Relaxed structures from a DFT study of an adlayer of NiCp on Ni(111)

They can include metastable forms and reference structures, such as a clean host or a free molecule. Learned potentials proposed many of the starting structures, and made any amorphous part.

A slab (C35H35Ni107, net moment 64.7 μB), relaxed in rev-vdW-DF2 with the first 50 atoms held:
177
Lattice="12.3637 0 0 -6.1818 10.7072 0 0 0 25" pbc="T T F"
Ni 0 0 6
Ni 2.473 0 6
Ni 4.946 0 6
Ni 7.418 0 6
Ni 9.891 0 6
Ni -1.236 2.141 6
Ni 1.236 2.141 6
Ni 3.709 2.141 6
Ni 6.182 2.141 6
Ni 8.655 2.141 6
Ni -2.473 4.283 6
Ni 0 4.283 6
Ni 2.473 4.283 6
Ni 4.946 4.283 6
Ni 7.418 4.283 6
Ni -3.709 6.424 6
Ni -1.236 6.424 6
Ni 1.236 6.424 6
Ni 3.709 6.424 6
Ni 6.182 6.424 6
Ni -4.946 8.566 6
Ni -2.473 8.566 6
Ni 0 8.566 6
Ni 2.473 8.566 6
Ni 4.946 8.566 6
Ni 0 1.428 8.019
Ni 2.473 1.428 8.019
Ni 4.946 1.428 8.019
Ni 7.418 1.428 8.019
Ni 9.891 1.428 8.019
Ni -1.236 3.569 8.019
Ni 1.236 3.569 8.019
Ni 3.709 3.569 8.019
Ni 6.182 3.569 8.019
Ni 8.655 3.569 8.019
Ni -2.473 5.71 8.019
Ni 0 5.71 8.019
Ni 2.473 5.71 8.019
Ni 4.946 5.71 8.019
Ni 7.418 5.71 8.019
Ni -3.709 7.852 8.019
Ni -1.236 7.852 8.019
Ni 1.236 7.852 8.019
Ni 3.709 7.852 8.019
Ni 6.182 7.852 8.019
Ni -4.946 9.993 8.019
Ni -2.473 9.993 8.019
Ni 0 9.993 8.019
Ni 2.473 9.993 8.019
Ni 4.946 9.993 8.019
Ni 1.242 0.727 10.009
Ni 3.72 0.73 10.046
Ni 6.183 0.716 10.025
Ni 8.652 0.724 10.022
Ni 11.13 0.718 10.008
Ni -0.006 2.857 10.028
Ni 4.933 2.851 10.045
Ni 7.423 2.854 10.035
Ni 9.879 2.864 10.045
Ni -1.24 5 10.013
Ni 6.177 5.002 10.036
Ni 8.654 5 10.044
Ni -2.483 7.138 10.03
Ni 0.004 7.148 10.038
Ni 4.934 7.117 10.041
Ni 7.404 7.12 10.048
Ni -3.705 9.277 9.996
Ni -1.236 9.281 10.041
Ni 1.234 9.289 10.049
Ni 3.706 9.264 10.016
Ni 6.185 9.277 9.994
Ni 2.484 2.861 10.06
Ni 1.248 4.993 10.052
Ni 3.697 5.006 10.085
Ni 2.478 7.137 10.07
Ni 0.009 0.002 11.968
Ni 4.968 0.008 12.026
Ni 1.196 2.145 12.032
Ni 6.208 2.136 12.019
Ni 11.097 2.143 12.017
Ni -0.034 4.298 12.023
Ni 4.973 4.256 12.03
Ni 7.444 4.277 12.024
Ni 1.199 6.418 12.037
Ni -1.257 6.452 12.019
Ni -4.928 8.566 11.993
Ni -2.495 8.57 12.042
Ni 4.971 8.585 11.972
Ni -3.713 10.668 11.982
Ni 3.719 10.691 11.965
Ni 7.44 0.077 12.073
Ni 8.666 2.135 12.111
Ni -2.477 4.296 12.08
Ni -3.709 6.426 12.063
Ni 6.159 6.437 12.137
Ni -0.02 8.577 12.082
Ni 2.42 8.615 12.068
Ni 3.71 2.122 12.213
Ni 2.45 4.278 12.152
Ni 3.654 6.419 12.228
C 5.054 7.583 13.72
H 5.274 8.699 13.725
H 1.079 1.983 13.814
C 2.09 2.521 13.762
Ni -1.153 5.091 13.916
Ni -3.861 9.311 13.928
Ni 6.301 4.883 14.006
Ni 1.191 9.579 14.029
Ni 9.225 0.508 14.098
Ni 5.206 2.739 14.079
C 3.693 7.225 14.138
H -1.304 7.941 14.093
H 2.887 7.974 14.08
H 12.073 0.053 14.181
H 3.113 0.577 14.174
C 3.213 1.675 14.225
Ni 3.871 4.757 14.159
H -1.164 2.601 14.407
H 8.443 4.039 14.438
C 2.152 3.751 14.582
C 5.976 6.779 14.558
C -0.515 8.477 14.622
H 1.29 4.41 14.683
C 11.208 0.379 14.762
H 6.986 7.12 14.766
H -1.367 10.542 14.844
C 10.763 1.731 14.9
H 6.966 1.937 14.878
H 0.961 6.851 15.04
C -0.599 9.825 15.102
C 7.689 4.019 15.238
C 0.64 7.875 15.214
C 3.774 6.359 15.291
C 3.795 2.283 15.397
C 6.791 2.877 15.444
H 6.507 9.05 15.449
C 5.161 6.066 15.523
C 3.13 3.549 15.615
C 4.231 10.275 15.62
H -2.153 4.33 15.67
H -3.675 7.497 15.728
C -4.875 9.407 15.744
H 4.322 9.203 15.767
C 9.74 1.755 15.894
C -1.203 4.823 15.931
H 2.985 6.259 16.041
C -3.729 8.56 15.956
C 1.267 8.839 16.038
C 0.504 10.052 15.965
H 4.238 1.696 16.198
C 9.532 0.435 16.332
H 9.234 2.628 16.287
H 0.104 3.022 16.374
H 5.54 5.606 16.434
H -1.961 6.884 16.444
H 6.882 0.27 16.496
C 7.829 4.681 16.481
C -4.672 10.596 16.518
H 0.817 0.728 16.576
C -0.158 4.053 16.596
H 3.15 4.076 16.569
C -1.253 6.091 16.638
H 2.16 8.673 16.634
H 8.434 5.564 16.677
C 6.45 2.897 16.839
C -2.868 9.241 16.864
H 8.856 0.141 17.128
C -3.458 10.475 17.204
H -1.927 8.862 17.256
H 5.812 2.184 17.358
C 7.063 3.995 17.448
C 0.421 4.843 17.57
C -0.26 6.107 17.6
H 3.144 0.504 17.888
H 1.232 4.546 18.236
H -0.037 6.933 18.276
H 6.966 4.279 18.495

A slab (C35H35Ni107, net moment 64.6 μB), relaxed in rev-vdW-DF2 with the first 50 atoms held:
177
Lattice="12.3637 0 0 -6.1818 10.7072 0 0 0 25" pbc="T T F"
Ni 0 0 6
Ni 2.473 0 6
Ni 4.946 0 6
Ni 7.418 0 6
Ni 9.891 0 6
Ni -1.236 2.141 6
Ni 1.236 2.141 6
Ni 3.709 2.141 6
Ni 6.182 2.141 6
Ni 8.655 2.141 6
Ni -2.473 4.283 6
Ni 0 4.283 6
Ni 2.473 4.283 6
Ni 4.946 4.283 6
Ni 7.418 4.283 6
Ni -3.709 6.424 6
Ni -1.236 6.424 6
Ni 1.236 6.424 6
Ni 3.709 6.424 6
Ni 6.182 6.424 6
Ni -4.946 8.566 6
Ni -2.473 8.566 6
Ni 0 8.566 6
Ni 2.473 8.566 6
Ni 4.946 8.566 6
Ni 0 1.428 8.019
Ni 2.473 1.428 8.019
Ni 4.946 1.428 8.019
Ni 7.418 1.428 8.019
Ni 9.891 1.428 8.019
Ni -1.236 3.569 8.019
Ni 1.236 3.569 8.019
Ni 3.709 3.569 8.019
Ni 6.182 3.569 8.019
Ni 8.655 3.569 8.019
Ni -2.473 5.71 8.019
Ni 0 5.71 8.019
Ni 2.473 5.71 8.019
Ni 4.946 5.71 8.019
Ni 7.418 5.71 8.019
Ni -3.709 7.852 8.019
Ni -1.236 7.852 8.019
Ni 1.236 7.852 8.019
Ni 3.709 7.852 8.019
Ni 6.182 7.852 8.019
Ni -4.946 9.993 8.019
Ni -2.473 9.993 8.019
Ni 0 9.993 8.019
Ni 2.473 9.993 8.019
Ni 4.946 9.993 8.019
Ni 1.245 0.72 10.023
Ni 6.176 0.718 10.029
Ni 8.65 0.723 10.021
Ni 11.129 0.713 10.018
Ni -0.013 2.849 10.022
Ni 2.478 2.864 10.047
Ni 4.94 2.853 10.039
Ni 7.423 2.853 10.04
Ni 9.88 2.861 10.045
Ni -1.245 5.004 10
Ni 1.246 4.991 10.044
Ni 6.181 4.999 10.037
Ni 8.651 5.005 10.042
Ni 2.482 7.129 10.043
Ni 4.942 7.116 10.029
Ni -2.486 7.15 10.031
Ni 0.007 7.153 10.031
Ni -3.704 9.283 10.029
Ni 1.226 9.289 10.038
Ni 3.711 9.267 10.004
Ni 6.193 9.275 10.008
Ni 3.705 0.726 10.054
Ni 3.696 4.995 10.081
Ni 7.406 7.134 10.063
Ni -1.238 9.273 10.057
Ni 0.004 0.001 11.979
Ni 4.952 0.018 12.009
Ni 1.192 2.137 12.011
Ni 6.199 2.146 12.042
Ni 11.085 2.133 12.04
Ni -0.048 4.299 11.987
Ni 4.975 4.265 12.049
Ni 7.444 4.272 12.031
Ni 1.217 6.421 12.009
Ni -1.25 6.462 11.988
Ni 2.447 8.591 12.001
Ni 4.96 8.578 11.967
Ni 3.708 10.678 11.972
Ni 7.434 0.068 12.054
Ni 3.721 2.142 12.137
Ni 8.662 2.132 12.114
Ni 9.879 4.288 12.062
Ni -3.694 6.422 12.058
Ni 3.691 6.417 12.147
Ni 6.178 6.404 12.129
Ni -4.903 8.594 12.059
Ni -2.507 8.577 12.096
Ni -0.001 8.58 12.127
Ni -3.712 10.667 12.067
Ni 2.454 4.277 12.183
C 5.049 7.501 13.639
H 1.074 2.161 13.745
C 2.062 2.762 13.682
H 5.142 8.65 13.678
Ni -1.172 5.096 13.862
H -1.153 7.994 13.878
Ni 1.49 9.554 13.99
Ni 9.339 0.611 14.097
Ni 5.101 2.815 14.09
Ni 6.334 4.85 14.082
Ni -3.784 9.31 14.142
H 3.156 0.9 14.22
Ni 3.868 4.928 14.198
H 5.9 10.602 14.159
C 3.203 1.991 14.259
C 6.178 6.841 14.349
C 3.828 7.026 14.328
H 7.174 7.275 14.307
H 2.902 7.595 14.251
C -0.307 8.517 14.356
H 8.433 3.905 14.472
C 2 4.016 14.464
H 1.103 4.637 14.48
H -1.045 10.64 14.502
H -0.897 2.487 14.563
H 6.892 1.837 14.736
C 11.253 0.265 14.764
C -0.358 9.874 14.848
C 10.948 1.639 15.003
H 1.001 6.798 14.972
C 0.731 7.844 15.094
C 7.692 3.84 15.281
C 6.757 2.719 15.393
H -2.08 3.999 15.437
C 3.622 2.669 15.47
C 5.646 6.212 15.537
C 4.219 6.358 15.54
C 2.875 3.89 15.593
H 4.165 9.101 15.633
C 4.187 10.184 15.562
H 1.208 0.703 15.845
C -1.263 4.622 15.816
H -2.295 6.596 15.784
H 6.25 8.952 15.787
C -5.059 9.167 15.873
C 0.62 10.015 15.86
C -4.459 10.456 15.923
C 9.923 1.691 15.999
C 1.295 8.757 16.006
H 8.181 7.123 16.116
C -4.036 8.196 16.059
C -1.517 5.981 16.214
C -2.812 8.883 16.237
C -3.073 10.264 16.158
H 3.858 0.327 16.278
C 9.588 0.375 16.348
H 4.059 2.195 16.341
H 6.985 0.212 16.426
H 9.48 2.573 16.445
H 6.214 5.962 16.429
H 3.602 6.285 16.435
H -1.841 8.444 16.42
H 2.731 4.414 16.535
C 7.881 4.367 16.584
H 0.166 3.105 16.689
C -0.23 4.118 16.69
H 2.093 8.536 16.712
C 6.431 2.621 16.788
H 8.555 5.176 16.856
H 8.883 0.097 17.123
H 5.782 1.877 17.249
C -0.647 6.3 17.255
C 7.092 3.632 17.49
C 0.143 5.144 17.546
H -0.584 7.252 17.779
H 0.898 5.079 18.33
H 7.017 3.817 18.561
